Tetragonal Hf8CoRhZn2 from first principles

This crystal was modelled from Hf4RhZn (P4/mmm; itself a constructed crystal) by replacing 50% of the Rh by Co in an ordered pattern.

How was it computed?
r2SCAN: meta-GGA DFT (our DFT code), gave the structure
PBEsol: plane-wave DFT (our DFT code), relaxed for itself
PBEsol+SOC: plane-wave DFT (VASP), at the r2SCAN geometry

Computing times, on virtual CPUs of a shared AMD EPYC server
Method | k-points | One run
r2SCAN (our DFT code) | 8×8×8 | 97 s on 4 CPUs
PBEsol (our DFT code) | 8×8×8 | 2.8 min on 2 CPUs
PBEsol+SOC (VASP) | 8×8×8 | not given
r2SCAN+rVV10 (our DFT code) | 8×8×8 | 2.3 min on 2 CPUs
One run is the wall time to compute the 12-atom cell from scratch, at fixed geometry with those k-points, plus any analysis of its bands, orbitals and charges, which differs between methods.

r2SCAN tends to overstate a metal's moments. The density of states is a broadened average over interpolated bands, and can be 20% or more from the value at the Fermi level itself. The spins were started parallel, and another order may lie lower.

What does the calculation predict?
Property | r2SCAN | PBEsol | PBEsol+SOC
Formation energy (eV/atom) | −0.329 | −0.308 | n/a
Spin moment per atom (μB) | 0.08 | 0.02 | 0.04
Volume per atom (Å³) | 18.91 | 18.33 | n/a
Bulk modulus (GPa) | n/a | 134 | n/a
Density of states within 0.4 eV of E_F (states/eV per atom) | 0.58 | 0.69 | 0.71
Shear modulus (GPa) | n/a | 59 | n/a

It has no band gap in r2SCAN.

What is known of its stability?
At 0 K, r2SCAN finds no imaginary vibration at the zone centre. Its r2SCAN energy of mixing from Hf4RhZn and Hf4CoZn in the P4/mmm structure is −20 meV/atom.

Where are the atoms?
data_Hf8CoRhZn2
_symmetry_space_group_name_H-M 'I4/mmm'
_symmetry_Int_Tables_number 139
_cell_length_a 4.555
_cell_length_b 4.555
_cell_length_c 21.877
_cell_angle_alpha 90
_cell_angle_beta 90
_cell_angle_gamma 90
loop_
_atom_site_label
_atom_site_fract_x
_atom_site_fract_y
_atom_site_fract_z
Zn1 0 0.5 0.25
Co1 0 0 0
Rh1 0 0 0.5
Hf1 0 0 0.1677
Hf2 0 0 0.3312
Hf3 0 0.5 0.0745